Relaxed structures: P4/mmm MnGa(001) on P4/nmm AgLaOS(001)

2 cells of MnGa(001) on 1 of AgLaOS(001), with [1-10] along [100]; the film is strained by +3.6% and +3.6% in the plane and −4.0% along its normal. The learned potential PET-MAD placed the film on the substrate, for up to three pairs of terminations. DFT then relaxed up to 6 Å on each side of the interface, with the rest of the substrate held and the rest of the film rigid, and the same atoms of each slab alone.

The interface (4 Ag, 8 Ga, 4 La, 8 Mn, 4 O and 4 S atoms), relaxed in r2SCAN+rVV10:
32
Lattice="4.0521 0 0 0 4.0521 0 0 0 44.8" pbc="T T F"
Ag 0.002 4.048 6.689
S 4.042 2.021 7.893
La 2.024 4.052 9.542
O 4.051 4.051 10.732
O 2.026 2.026 10.758
La 0 2.026 11.988
S 2.026 0 13.523
Ag 0 0 15.261
Ag 2.026 2.026 15.261
S 0 2.026 16.999
La 2.026 0 18.534
O 0 0 19.758
O 2.026 2.026 19.78
La 4.051 2.026 21
S 2.025 0 22.594
Ag 2.014 2.026 24.046
Mn 2.012 4.052 25.792
Mn 4.039 2.025 25.896
Ga 2.012 2.025 27.609
Ga 4.038 4.051 27.577
Mn 4.038 2.025 29.358
Mn 2.012 4.051 29.364
Ga 2.012 2.025 31.115
Ga 4.038 4.051 31.115
Mn 4.038 2.025 32.864
Mn 2.012 4.051 32.864
Ga 2.012 2.025 34.613
Ga 4.038 4.051 34.613
Mn 4.038 2.025 36.361
Mn 2.012 4.051 36.361
Ga 2.012 2.025 38.11
Ga 4.038 4.051 38.11

The strained slab of P4/mmm MnGa(001) alone (8 Ga and 8 Mn atoms), relaxed in r2SCAN+rVV10:
16
Lattice="4.0521 0 0 0 4.0521 0 0 0 25.6" pbc="T T F"
Mn 2.011 0.001 6.731
Mn 4.037 2.027 6.731
Ga 4.037 0.001 8.434
Ga 2.011 2.027 8.434
Mn 2.011 0.001 10.173
Mn 4.037 2.027 10.173
Ga 4.037 0.001 11.926
Ga 2.011 2.027 11.926
Mn 2.011 0.001 13.674
Mn 4.037 2.027 13.674
Ga 4.037 0.001 15.423
Ga 2.011 2.027 15.423
Mn 2.011 0.001 17.172
Mn 4.037 2.027 17.172
Ga 4.037 0.001 18.921
Ga 2.011 2.027 18.921

The interface (4 Ag, 8 Ga, 4 La, 8 Mn, 4 O and 4 S atoms), relaxed in r2SCAN+rVV10:
32
Lattice="4.0521 0 0 0 4.0521 0 0 0 44.8" pbc="T T F"
Ag 0.002 4.048 6.744
S 4.042 2.021 7.947
La 2.024 4.052 9.597
O 2.026 2.026 10.813
O 4.051 4.051 10.787
La 0 2.026 12.042
S 2.026 0 13.578
Ag 0 0 15.316
Ag 2.026 2.026 15.316
S 0 2.026 17.054
La 2.026 0 18.589
O 2.026 2.026 19.833
O 0.001 4.052 19.804
La 0 2.025 21.052
S 2.026 4.049 22.595
Ag 2.023 2.022 24.093
Ga 4.05 2.019 25.824
Ga 2.023 4.045 25.815
Mn 2.024 2.018 27.543
Mn 4.05 4.045 27.559
Ga 4.05 2.018 29.295
Ga 2.024 4.044 29.31
Mn 2.024 2.018 31.058
Mn 4.05 4.044 31.058
Ga 4.05 2.018 32.807
Ga 2.024 4.044 32.807
Mn 2.024 2.018 34.556
Mn 4.05 4.044 34.556
Ga 4.05 2.018 36.305
Ga 2.024 4.044 36.305
Mn 2.024 2.018 38.053
Mn 4.05 4.044 38.053

The strained slab of P4/mmm MnGa(001) alone (8 Ga and 8 Mn atoms), relaxed in r2SCAN+rVV10:
16
Lattice="4.0521 0 0 0 4.0521 0 0 0 25.6" pbc="T T F"
Ga 4.049 2.018 6.679
Ga 2.022 4.044 6.679
Mn 2.022 2.018 8.428
Mn 4.049 4.044 8.428
Ga 4.049 2.018 10.177
Ga 2.022 4.044 10.177
Mn 2.022 2.018 11.926
Mn 4.049 4.044 11.926
Ga 4.049 2.018 13.674
Ga 2.022 4.044 13.674
Mn 2.022 2.018 15.423
Mn 4.049 4.044 15.423
Ga 4.049 2.018 17.172
Ga 2.022 4.044 17.172
Mn 2.022 2.018 18.921
Mn 4.049 4.044 18.921
